Relaxed structures from a DFT study of interstitial O in amorphous InGaZnO4

They can include metastable forms and reference structures, such as a clean host or a free molecule. Learned potentials proposed many of the starting structures, and made any amorphous part.

A periodic cell (Ga24In24O97Zn24), relaxed in r2SCAN:
169
Lattice="12.747 0 0 0 12.747 0 0 0 12.747" pbc="T T T"
O 2.639 4.37 0.035
In 8.68 1.805 0.112
O 6.804 2.934 0.079
In 7.057 10.182 0.121
O 9.933 3.453 0.227
O 3.821 7.047 0.204
O 6.792 5.728 0.308
O 10.449 6.99 0.349
O 8.27 12.295 0.287
Zn 5.091 2.054 0.492
O 6.041 8.363 0.544
Ga 10.005 11.505 0.539
O 11.307 0.063 0.701
O 9.078 9.669 0.654
In 3.381 11.632 0.652
In 0.233 3.215 0.795
O 1.01 6.718 1.109
O 1.545 12.62 1.115
Zn 3.906 8.735 1.291
O 12.575 10.261 1.429
O 3.985 0.827 1.509
Zn 6.994 7.114 1.67
Zn 3.41 4.075 1.79
Zn 6.744 4.261 1.782
Zn 10.145 3.994 2.036
Zn 12.507 12.182 2.145
O 8.198 1.721 2.184
O 1.817 2.979 2.22
O 5.102 3.268 2.169
Ga 10.363 6.97 2.171
O 11.631 2.73 2.335
O 7.008 10.375 2.315
Ga 2.215 1.146 2.361
O 3.915 10.459 2.381
In 7.767 12.48 2.464
O 11.301 5.495 2.624
O 9.633 11.439 2.565
O 8.557 7.297 2.723
In 8.912 9.42 2.8
O 8.361 4.426 2.886
O 3.458 7.799 2.967
O 10.874 8.522 3.031
In 1.546 6.864 3.098
Ga 12.38 9.549 3.102
O 6.216 6.076 3.197
Zn 5.101 1.592 3.253
O 0.603 0.837 3.418
O 3.061 5.217 3.427
Ga 5.495 10.625 3.386
O 5.922 12.453 3.603
Ga 4.51 6.49 3.733
O 3.243 1.54 3.993
Ga 11.967 2.164 4.047
O 1.105 8.82 3.955
O 12.001 11.135 3.962
In 8.379 2.602 4.122
Ga 8.006 5.875 4.19
Zn 2.947 9.662 4.15
In 2.334 3.49 4.546
O 8.38 0.311 4.577
In 10.137 11.914 4.577
In 11.464 5.201 4.685
O 6.418 2.014 4.842
O 10.288 3.304 4.762
O 0.536 6.29 4.849
O 4.855 9.618 4.765
O 9.719 6.322 4.947
O 8.752 9.687 4.925
Zn 0.431 12.369 4.926
O 0.29 3.444 4.999
O 2.324 11.531 5.015
O 7.274 9.874 5.08
O 11.324 0.83 5.162
Ga 6.655 0.17 5.397
Ga 3.224 0.346 5.414
O 7.615 4.469 5.503
O 4.662 6.99 5.471
O 3.971 3.685 5.825
Ga 5.975 8.454 5.786
Zn 5.878 3.546 5.882
O 7.438 7.148 5.875
O 4.856 12.63 6.048
In 0.539 7.909 6.14
O 11.475 8.905 6.085
In 9.499 8.016 6.168
Zn 3.892 5.602 6.538
O 2.224 1.343 6.603
Zn 9.67 3.811 6.638
O 2.195 9.071 6.658
O 10.124 11.647 6.663
Zn 1.837 10.908 6.84
O 0.152 12.015 6.846
O 11.453 4.907 6.873
Ga 0.217 3.813 7.01
O 1.925 4.525 7.024
Ga 7.332 5.661 7.101
Zn 11.693 10.491 7.103
O 7.148 12.267 7.139
In 10.894 0.815 7.334
O 5.664 4.899 7.404
O 5.604 8.89 7.547
O 9.321 2.101 7.554
O 12.546 2.123 7.608
Ga 8.601 11.286 7.663
In 3.18 2.878 7.806
O 8.465 9.445 7.825
Ga 1.062 0.618 7.989
O 10.18 7.197 8.044
O 8.685 4.757 8.06
In 5.208 12.361 8.059
O 3.488 6.792 8.167
In 3.651 8.9 8.181
O 0.333 7.161 8.261
O 4.762 1.669 8.371
Ga 11.607 5.934 8.539
O 2.232 11.929 8.45
O 7.042 6.775 8.796
O 0.159 4.484 8.998
In 1.85 5.72 9.021
Zn 10.015 8.97 8.96
O 11.693 9.94 9.018
O 11.989 0.314 9.249
In 5.124 5.893 9.2
O 4.603 10.708 9.207
O 9.442 11.754 9.247
O 1.812 1.842 9.312
In 6.853 8.878 9.3
In 8.746 2.853 9.432
O 3.461 4.335 9.371
In 8.924 6.29 9.63
Zn 0.313 8.547 9.723
O 2.183 9.342 9.724
In 12.598 2.513 9.911
Ga 5.553 1.917 10.018
O 6.707 3.293 9.95
Ga 11.296 11.513 10.038
O 6.108 0.146 10.064
Ga 2.086 11.179 10.128
O 10.699 3.127 10.185
O 10.919 5.983 10.306
O 8.866 8.286 10.43
O 5.103 7.883 10.506
Zn 8.103 12.259 10.577
O 6.973 10.472 10.726
Ga 5.184 11.446 10.832
O 8.621 1.323 10.877
O 1.989 6.723 10.896
O 8.636 4.734 10.986
Zn 2.541 1.305 11.051
O 0.483 11.324 11.095
Zn 3.699 4.03 11.24
O 5.308 5.234 11.162
Zn 3.199 8.369 11.194
O 3.244 12.192 11.189
O 4.295 2.165 11.407
Ga 10.556 4.435 11.497
Ga 6.945 4.333 11.611
O 12.373 8.385 11.551
O 10.522 10.837 11.583
O 0.73 1.899 11.859
In 10.269 8.719 11.936
O 12.32 4.657 12.24
Ga 5.494 6.896 12.155
Zn 0.153 0.067 12.333
Zn 12.275 6.592 12.457
Ga 2.246 6.152 12.627
O 2.675 9.65 12.639
Zn 0.684 9.754 12.556
O 5.32 11.327 12.644

A periodic cell (Ga24In24O97Zn24), relaxed in HSE06:
169
Lattice="12.747 0 0 0 12.747 0 0 0 12.747" pbc="T T T"
O 2.741 4.411 0.029
In 8.655 1.815 0.115
O 6.796 2.941 0.08
O 3.82 7.107 0.135
In 7.052 10.187 0.122
O 9.94 3.433 0.22
O 6.765 5.722 0.311
O 8.261 12.299 0.3
O 10.462 7.023 0.372
Zn 5.062 2.072 0.498
O 6.074 8.359 0.528
Ga 9.991 11.513 0.528
O 11.316 0.032 0.706
O 9.078 9.689 0.651
In 3.386 11.639 0.653
In 0.146 3.162 0.777
O 1.04 6.7 1.122
O 1.556 12.623 1.103
Zn 3.887 8.743 1.286
O 3.981 0.819 1.538
O 12.612 10.242 1.454
Zn 6.998 7.101 1.669
Zn 3.348 4.051 1.834
Zn 6.711 4.267 1.788
Zn 10.121 3.995 2.03
O 1.754 2.955 2.113
Zn 12.527 12.157 2.137
O 8.19 1.706 2.177
O 5.074 3.267 2.162
Ga 10.357 6.976 2.19
O 11.583 2.702 2.335
O 7.01 10.379 2.317
Ga 2.198 1.169 2.352
O 3.923 10.456 2.377
In 7.768 12.474 2.468
O 11.271 5.489 2.633
O 9.624 11.438 2.579
O 8.556 7.308 2.723
In 8.916 9.426 2.793
O 8.337 4.416 2.894
O 3.459 7.75 2.937
O 10.871 8.53 3.035
In 1.549 6.851 3.111
Ga 12.383 9.541 3.119
O 6.215 6.069 3.206
Zn 5.078 1.608 3.266
O 0.598 0.826 3.408
Ga 5.498 10.625 3.387
O 3.042 5.187 3.492
O 5.928 12.451 3.608
Ga 4.508 6.471 3.738
O 3.207 1.61 4.008
Ga 11.977 2.153 4.031
O 1.121 8.812 3.953
O 11.996 11.126 3.972
In 8.386 2.588 4.099
Zn 2.95 9.68 4.133
Ga 8.004 5.865 4.2
O 8.384 0.314 4.569
In 10.147 11.938 4.564
In 2.337 3.536 4.711
In 11.452 5.184 4.682
O 6.437 2.025 4.832
O 10.264 3.299 4.763
O 0.506 6.306 4.841
O 4.855 9.613 4.755
O 9.721 6.322 4.933
O 8.72 9.645 4.917
Zn 0.433 12.363 4.918
O 0.27 3.439 4.98
O 2.34 11.559 5.015
O 7.287 9.849 5.09
O 11.323 0.836 5.158
Ga 6.656 0.185 5.386
Ga 3.223 0.383 5.408
O 7.638 4.478 5.534
O 4.676 6.995 5.461
Ga 5.982 8.457 5.788
Zn 5.929 3.539 5.923
O 4.031 3.684 5.902
O 7.45 7.148 5.886
O 4.855 12.681 6.05
In 0.538 7.906 6.143
O 11.481 8.892 6.094
In 9.512 8.004 6.152
O 2.227 1.354 6.615
Zn 9.639 3.805 6.635
Zn 3.974 5.608 6.566
O 10.114 11.654 6.643
O 2.172 9.075 6.686
Zn 1.848 10.923 6.829
O 0.152 12.01 6.834
O 1.908 4.447 6.945
O 11.441 4.896 6.868
Ga 0.19 3.796 7.015
Ga 7.363 5.683 7.125
Zn 11.681 10.496 7.094
O 7.143 12.265 7.12
In 10.887 0.812 7.325
O 5.705 4.932 7.446
O 9.328 2.096 7.575
O 12.533 2.107 7.606
O 5.591 8.865 7.554
Ga 8.598 11.29 7.649
In 3.18 2.869 7.838
O 8.457 9.459 7.832
Ga 1.052 0.611 7.984
O 10.175 7.191 8.027
O 8.695 4.759 8.086
In 5.222 12.381 8.051
O 3.477 6.79 8.164
In 3.644 8.902 8.178
O 0.334 7.147 8.255
O 4.761 1.667 8.401
Ga 11.604 5.928 8.52
O 2.208 11.927 8.455
O 7.074 6.8 8.812
Zn 10.01 8.958 8.947
O 0.178 4.473 8.969
In 1.847 5.723 9.025
O 11.685 9.937 9.009
O 11.978 0.302 9.231
In 5.137 5.952 9.198
O 4.604 10.735 9.177
O 9.436 11.763 9.229
O 1.8 1.839 9.306
In 6.865 8.885 9.291
In 8.763 2.843 9.445
O 3.451 4.355 9.352
In 8.939 6.292 9.643
Zn 0.314 8.546 9.726
O 2.197 9.342 9.724
In 12.592 2.498 9.894
Ga 5.571 1.906 10.036
O 6.738 3.264 9.972
Ga 11.284 11.505 10.021
O 6.12 0.138 10.065
Ga 2.085 11.178 10.13
O 10.71 3.123 10.184
O 10.926 5.959 10.279
O 8.901 8.281 10.438
O 5.116 7.891 10.483
Zn 8.106 12.263 10.567
O 6.968 10.457 10.725
Ga 5.185 11.44 10.817
O 8.638 1.321 10.892
O 1.969 6.713 10.893
Zn 2.537 1.307 11.045
O 8.646 4.75 11.004
O 5.349 5.256 11.125
O 0.482 11.317 11.085
Zn 3.747 4.049 11.218
Zn 3.193 8.368 11.2
O 3.243 12.194 11.183
O 4.296 2.17 11.402
Ga 10.562 4.428 11.492
Ga 6.957 4.336 11.613
O 12.367 8.387 11.555
O 10.514 10.844 11.572
O 0.696 1.891 11.834
In 10.275 8.731 11.946
Ga 5.508 6.912 12.14
Zn 0.155 0.053 12.329
O 12.303 4.657 12.262
Zn 12.28 6.596 12.498
Ga 2.266 6.152 12.623
O 2.673 9.675 12.638
Zn 0.683 9.759 12.556
O 5.31 11.311 12.626

A periodic cell (Ga24In24O97Zn24, charge -1, net moment 1 μB), relaxed in r2SCAN:
169
Lattice="12.747 0 0 0 12.747 0 0 0 12.747" pbc="T T T"
O 2.538 4.348 0.011
O 8.39 12.418 0.014
In 8.364 1.922 0.113
O 6.765 3.423 0.187
O 9.852 3.382 0.159
O 3.744 7.112 0.166
In 7.019 10.172 0.153
O 10.412 6.956 0.287
Zn 5.14 2.064 0.543
Ga 10.031 11.604 0.501
O 9.014 9.663 0.649
In 3.334 11.637 0.64
O 11.375 0.114 0.66
O 5.856 8.481 0.682
In 0.211 3.182 0.772
O 0.946 6.665 1.1
O 1.477 12.564 1.152
Zn 3.882 8.766 1.307
O 12.501 10.245 1.427
O 3.858 0.818 1.456
Zn 7.004 7.109 1.511
O 6.574 1.168 1.575
Zn 3.314 4.046 1.739
Zn 10.093 3.854 1.989
Zn 6.609 4.228 2.012
Ga 10.328 6.922 2.1
O 8.746 1.741 2.24
O 1.764 2.932 2.23
O 4.952 3.284 2.248
Zn 12.434 12.171 2.155
O 7.05 10.439 2.346
Ga 2.178 1.098 2.366
O 11.647 2.708 2.354
O 3.872 10.49 2.432
O 9.65 11.514 2.46
In 7.792 12.53 2.514
O 11.191 5.42 2.599
O 8.513 7.279 2.681
In 8.969 9.448 2.806
O 8.337 4.406 2.891
O 6.129 6.027 2.983
O 3.408 7.812 2.972
O 10.901 8.441 2.967
Zn 5.138 1.452 3.13
In 1.492 6.869 3.078
Ga 12.362 9.526 3.098
Ga 5.487 10.628 3.326
O 2.971 5.203 3.376
O 0.601 0.806 3.474
Ga 4.442 6.42 3.607
O 5.907 12.367 3.775
O 11.973 11.119 3.942
O 3.264 1.467 3.964
O 1.101 8.825 3.961
Ga 11.972 2.121 4.071
Ga 8.072 5.908 4.124
Zn 2.974 9.646 4.123
In 8.428 2.597 4.198
In 2.344 3.403 4.475
O 8.378 0.308 4.604
In 10.074 11.772 4.646
In 11.448 5.225 4.657
O 5.094 9.473 4.673
O 6.462 2.036 4.824
O 10.309 3.329 4.805
O 0.509 6.303 4.843
O 9.004 9.863 4.836
Zn 0.437 12.29 4.921
O 0.311 3.427 5.002
O 9.72 6.389 4.96
O 2.391 11.457 5.032
O 11.264 0.793 5.162
Ga 3.23 0.319 5.408
O 7.596 4.559 5.433
O 4.533 6.82 5.386
Ga 6.64 0.211 5.457
O 3.93 3.6 5.806
Zn 5.848 3.572 5.78
O 7.38 7.238 5.788
Ga 5.737 8.196 5.827
In 9.532 8.201 6.04
In 0.602 7.919 6.149
O 11.571 8.945 6.111
O 4.841 12.73 6.143
O 2.229 1.32 6.602
Zn 9.713 3.867 6.644
Zn 3.75 5.522 6.553
O 2.304 9.001 6.714
O 11.485 4.921 6.85
O 10.137 11.702 6.801
O 0.231 11.965 6.819
Zn 1.928 10.844 6.872
Ga 0.254 3.815 6.992
Ga 7.325 5.724 7.018
O 1.958 4.535 7.076
Zn 11.719 10.529 7.134
O 5.668 4.908 7.249
O 7.128 12.258 7.167
In 10.857 0.892 7.318
O 5.561 8.842 7.515
O 12.55 2.126 7.584
O 9.269 2.174 7.556
In 3.233 2.79 7.828
Ga 8.604 11.384 7.803
O 8.43 9.539 7.858
Ga 1.048 0.589 7.969
O 8.674 4.831 7.991
O 10.159 7.239 7.956
In 5.175 12.408 8.135
O 3.57 6.667 8.256
O 0.354 7.15 8.26
In 3.683 8.777 8.368
O 2.258 11.934 8.449
O 4.9 1.737 8.491
Ga 11.608 5.963 8.481
O 6.979 6.748 8.809
Zn 10.009 8.974 8.905
O 0.145 4.454 8.988
O 11.655 9.969 9.035
In 1.862 5.669 9.071
O 11.995 0.304 9.205
In 5.205 5.509 9.184
O 4.574 10.676 9.186
O 1.819 1.802 9.295
In 6.818 8.873 9.28
In 8.642 3.04 9.377
O 3.419 4.217 9.428
O 9.383 11.935 9.398
In 8.924 6.349 9.591
Zn 0.262 8.53 9.721
O 2.108 9.348 9.746
In 12.597 2.498 9.901
O 6.492 3.697 9.867
O 6.047 0.048 10.09
Ga 5.84 1.946 10.14
Ga 2.062 11.19 10.117
Ga 11.294 11.536 10.068
O 10.63 2.963 10.199
O 10.913 5.933 10.226
O 8.884 8.312 10.382
O 4.967 8.152 10.485
Zn 8.021 12.36 10.712
O 7.835 1.665 10.796
O 6.938 10.399 10.763
Ga 5.162 11.335 10.839
O 8.665 4.711 10.876
O 1.864 6.727 10.91
Zn 2.66 1.322 10.996
O 0.458 11.345 11.071
O 3.218 12.177 11.191
Zn 3.743 3.974 11.316
O 5.124 5.385 11.272
Zn 3.047 8.406 11.265
Ga 10.524 4.359 11.447
O 4.439 2.148 11.456
O 12.319 8.38 11.539
Ga 6.933 4.668 11.607
O 10.579 10.815 11.619
O 0.786 1.915 11.831
In 10.216 8.729 11.945
Ga 5.421 7.156 12.027
O 12.252 4.612 12.216
Zn 0.214 0.092 12.322
Zn 12.24 6.562 12.382
O 7.077 6.358 12.482
Zn 0.588 9.786 12.542
Ga 2.213 6.144 12.622
O 2.576 9.687 12.7
O 5.271 11.282 12.658

A periodic cell (Ga24In24O97Zn24, charge -1, net moment 1 μB), relaxed in HSE06:
169
Lattice="12.747 0 0 0 12.747 0 0 0 12.747" pbc="T T T"
O 2.591 4.359 0.013
In 8.392 1.925 0.083
O 3.751 7.122 0.141
In 7.004 10.165 0.149
O 6.777 3.395 0.177
O 9.855 3.387 0.157
O 10.414 6.994 0.321
Zn 5.112 2.082 0.527
Ga 10.027 11.618 0.489
O 8.998 9.684 0.641
In 3.336 11.637 0.639
O 11.379 0.107 0.661
O 5.865 8.478 0.68
In 0.189 3.164 0.769
O 0.978 6.652 1.117
O 1.479 12.559 1.144
Zn 3.885 8.764 1.302
O 12.523 10.233 1.446
O 3.841 0.808 1.471
O 6.493 1.031 1.497
Zn 6.993 7.111 1.534
Zn 3.308 4.031 1.763
Zn 10.101 3.894 1.977
Zn 6.623 4.22 1.995
Ga 10.312 6.946 2.13
Zn 12.442 12.155 2.146
O 8.56 1.761 2.215
O 1.748 2.925 2.21
O 4.967 3.262 2.231
O 7.051 10.454 2.342
Ga 2.165 1.099 2.359
O 11.639 2.725 2.355
O 3.888 10.489 2.432
O 9.644 11.526 2.455
In 7.797 12.533 2.534
O 11.185 5.45 2.618
O 8.503 7.304 2.701
In 8.967 9.472 2.799
O 8.343 4.428 2.891
O 6.119 6.016 2.989
O 3.409 7.793 2.963
O 10.887 8.467 2.974
Zn 5.109 1.427 3.115
In 1.5 6.867 3.091
Ga 12.362 9.528 3.112
Ga 5.496 10.631 3.333
O 2.972 5.191 3.399
O 0.594 0.805 3.464
Ga 4.441 6.415 3.618
O 5.918 12.368 3.786
O 11.966 11.119 3.949
O 3.242 1.477 3.975
O 1.106 8.821 3.956
Ga 11.978 2.123 4.059
Ga 8.075 5.912 4.131
Zn 2.97 9.661 4.098
In 8.425 2.609 4.17
In 2.347 3.401 4.498
O 8.39 0.311 4.599
In 10.078 11.778 4.647
In 11.443 5.225 4.662
O 5.107 9.47 4.671
O 6.482 2.043 4.826
O 10.294 3.335 4.796
O 0.493 6.32 4.84
O 9.025 9.864 4.83
Zn 0.436 12.293 4.916
O 0.319 3.421 5
O 9.724 6.398 4.957
O 2.401 11.469 5.037
O 11.262 0.803 5.155
Ga 3.238 0.328 5.419
O 7.598 4.571 5.434
O 4.532 6.823 5.39
Ga 6.651 0.227 5.456
O 3.93 3.595 5.824
Zn 5.853 3.573 5.785
O 7.381 7.244 5.795
Ga 5.737 8.196 5.833
In 9.55 8.202 6.024
O 11.58 8.94 6.125
O 4.851 12.745 6.148
In 0.598 7.913 6.163
O 2.237 1.313 6.619
Zn 9.705 3.863 6.641
Zn 3.758 5.522 6.567
O 2.277 8.998 6.746
O 11.489 4.912 6.846
O 10.135 11.715 6.797
O 0.228 11.967 6.811
Zn 1.928 10.851 6.868
Ga 0.256 3.81 6.997
Ga 7.333 5.732 7.017
O 1.957 4.525 7.076
Zn 11.712 10.537 7.141
O 5.677 4.922 7.249
O 7.138 12.267 7.16
In 10.864 0.896 7.305
O 5.55 8.829 7.524
O 12.551 2.121 7.582
O 9.296 2.179 7.578
In 3.23 2.782 7.836
Ga 8.608 11.385 7.801
O 10.155 7.235 7.943
O 8.418 9.548 7.868
Ga 1.041 0.58 7.974
O 8.671 4.831 7.992
In 5.202 12.415 8.132
O 3.568 6.667 8.271
O 0.351 7.137 8.264
In 3.678 8.774 8.369
O 4.892 1.728 8.499
Ga 11.607 5.956 8.473
O 2.225 11.921 8.46
O 6.988 6.75 8.814
Zn 9.998 8.965 8.9
O 0.152 4.445 8.983
O 11.648 9.96 9.036
In 1.863 5.662 9.072
O 11.987 0.298 9.195
In 5.215 5.511 9.175
O 4.571 10.697 9.169
O 1.809 1.802 9.294
In 6.817 8.866 9.277
In 8.656 3.049 9.381
O 3.424 4.221 9.409
O 9.385 11.919 9.397
In 8.929 6.345 9.584
Zn 0.267 8.523 9.734
O 2.122 9.341 9.756
In 12.593 2.49 9.888
O 6.499 3.692 9.861
O 6.056 0.048 10.089
Ga 5.847 1.946 10.133
Ga 2.061 11.181 10.125
Ga 11.29 11.527 10.06
O 10.639 2.96 10.211
O 10.904 5.91 10.204
O 8.903 8.294 10.391
O 4.989 8.157 10.49
Zn 8.028 12.368 10.706
O 7.843 1.676 10.776
O 6.931 10.383 10.762
Ga 5.169 11.331 10.825
O 8.666 4.717 10.874
O 1.868 6.709 10.91
Zn 2.662 1.314 10.982
O 0.458 11.343 11.07
O 5.146 5.391 11.245
O 3.213 12.173 11.192
Zn 3.762 3.986 11.296
Zn 3.058 8.399 11.27
O 4.436 2.151 11.437
Ga 10.534 4.361 11.442
Ga 6.938 4.653 11.606
O 12.314 8.376 11.551
O 10.588 10.812 11.621
O 0.764 1.925 11.825
Ga 5.434 7.151 12.024
In 10.214 8.739 11.953
Zn 0.217 0.092 12.321
O 12.239 4.625 12.251
Zn 12.24 6.575 12.447
O 7.053 6.319 12.525
Zn 0.59 9.789 12.547
Ga 2.228 6.137 12.62
O 5.262 11.266 12.642
O 2.583 9.693 12.704
O 8.421 12.455 12.729

A periodic cell (Ga24In24O97Zn24, charge -1, net moment 1 μB), relaxed in HSE06:
169
Lattice="12.747 0 0 0 12.747 0 0 0 12.747" pbc="T T T"
O 2.586 4.359 0.011
In 8.379 1.924 0.087
O 3.749 7.122 0.14
In 7.004 10.165 0.148
O 6.773 3.403 0.176
O 9.845 3.385 0.157
O 10.412 6.993 0.319
Zn 5.12 2.076 0.532
Ga 10.027 11.62 0.489
O 8.997 9.681 0.641
In 3.339 11.638 0.638
O 11.381 0.106 0.663
O 5.863 8.479 0.679
In 0.192 3.164 0.769
O 0.975 6.651 1.117
O 1.485 12.562 1.143
Zn 3.884 8.764 1.301
O 12.53 10.235 1.448
O 3.851 0.807 1.475
O 6.533 1.071 1.518
Zn 6.992 7.112 1.53
Zn 3.307 4.034 1.761
Zn 10.1 3.891 1.976
Zn 6.617 4.223 1.996
Ga 10.312 6.945 2.127
Zn 12.446 12.156 2.146
O 8.597 1.757 2.222
O 1.75 2.924 2.21
O 4.963 3.266 2.232
O 7.05 10.452 2.342
Ga 2.171 1.099 2.36
O 11.64 2.725 2.355
O 3.887 10.489 2.432
O 9.643 11.525 2.454
In 7.796 12.529 2.534
O 11.181 5.448 2.618
O 8.503 7.302 2.699
In 8.967 9.47 2.799
O 8.339 4.424 2.892
O 6.118 6.019 2.987
O 3.407 7.794 2.962
O 10.888 8.467 2.97
Zn 5.116 1.431 3.116
In 1.498 6.867 3.091
Ga 12.362 9.528 3.113
Ga 5.495 10.63 3.333
O 2.97 5.192 3.398
O 0.596 0.805 3.463
Ga 4.44 6.416 3.617
O 5.916 12.367 3.785
O 3.245 1.477 3.975
O 1.105 8.821 3.958
O 11.966 11.119 3.95
Ga 11.98 2.123 4.059
Ga 8.074 5.912 4.129
Zn 2.97 9.661 4.099
In 8.424 2.612 4.177
In 2.348 3.4 4.496
O 8.388 0.309 4.598
In 10.078 11.778 4.646
In 11.442 5.226 4.662
O 5.105 9.469 4.671
O 6.483 2.042 4.827
O 10.294 3.337 4.8
O 0.491 6.32 4.839
O 9.025 9.863 4.829
Zn 0.436 12.293 4.916
O 0.32 3.421 5
O 9.722 6.398 4.957
O 2.401 11.468 5.038
O 11.261 0.803 5.154
Ga 3.238 0.328 5.419
O 7.595 4.572 5.432
O 4.531 6.823 5.389
Ga 6.65 0.225 5.456
O 3.929 3.595 5.824
Zn 5.851 3.574 5.784
O 7.38 7.244 5.795
Ga 5.737 8.196 5.833
In 9.549 8.202 6.025
O 11.579 8.94 6.126
O 4.851 12.745 6.148
In 0.597 7.913 6.163
O 2.237 1.313 6.62
Zn 9.71 3.863 6.646
Zn 3.756 5.522 6.567
O 2.276 8.997 6.746
O 11.49 4.912 6.846
O 10.135 11.715 6.796
O 0.227 11.967 6.811
Zn 1.928 10.851 6.868
Ga 0.257 3.81 6.997
Ga 7.332 5.731 7.016
O 1.957 4.526 7.077
Zn 11.711 10.537 7.14
O 5.676 4.922 7.248
O 7.138 12.266 7.16
In 10.865 0.895 7.305
O 5.55 8.829 7.524
O 12.551 2.121 7.582
O 9.295 2.178 7.578
In 3.229 2.782 7.837
Ga 8.608 11.385 7.801
O 10.155 7.234 7.943
O 8.419 9.547 7.867
Ga 1.042 0.581 7.974
O 8.67 4.83 7.991
In 5.202 12.416 8.131
O 3.567 6.666 8.271
O 0.351 7.137 8.264
In 3.678 8.774 8.37
O 4.891 1.728 8.499
Ga 11.608 5.956 8.474
O 2.224 11.921 8.461
O 6.988 6.75 8.814
Zn 9.999 8.964 8.899
O 0.152 4.445 8.984
O 11.648 9.961 9.036
In 1.863 5.662 9.073
O 11.987 0.299 9.195
In 5.214 5.51 9.174
O 4.57 10.697 9.169
O 1.808 1.802 9.294
In 6.817 8.865 9.276
In 8.654 3.048 9.382
O 3.424 4.22 9.412
O 9.384 11.92 9.397
In 8.929 6.345 9.583
Zn 0.267 8.522 9.734
O 2.121 9.341 9.756
In 12.592 2.49 9.889
O 6.497 3.693 9.861
O 6.056 0.047 10.088
Ga 5.846 1.947 10.135
Ga 2.06 11.182 10.126
Ga 11.29 11.527 10.061
O 10.638 2.959 10.21
O 10.903 5.91 10.205
O 8.902 8.295 10.39
O 4.987 8.159 10.489
Zn 8.027 12.368 10.705
O 7.839 1.676 10.777
O 6.931 10.383 10.761
Ga 5.169 11.331 10.825
O 8.664 4.717 10.873
O 1.865 6.71 10.91
Zn 2.663 1.315 10.982
O 0.458 11.343 11.07
O 5.144 5.393 11.245
O 3.214 12.173 11.192
Zn 3.764 3.985 11.3
Zn 3.057 8.399 11.27
O 4.438 2.15 11.441
Ga 10.53 4.358 11.444
Ga 6.936 4.657 11.604
O 12.313 8.377 11.551
O 10.588 10.813 11.622
O 0.764 1.925 11.824
Ga 5.433 7.153 12.022
In 10.213 8.739 11.952
Zn 0.218 0.092 12.321
O 12.234 4.622 12.254
Zn 12.238 6.574 12.444
O 7.054 6.325 12.519
Zn 0.59 9.789 12.547
Ga 2.226 6.138 12.62
O 5.264 11.27 12.642
O 2.584 9.694 12.703
O 8.418 12.453 12.73
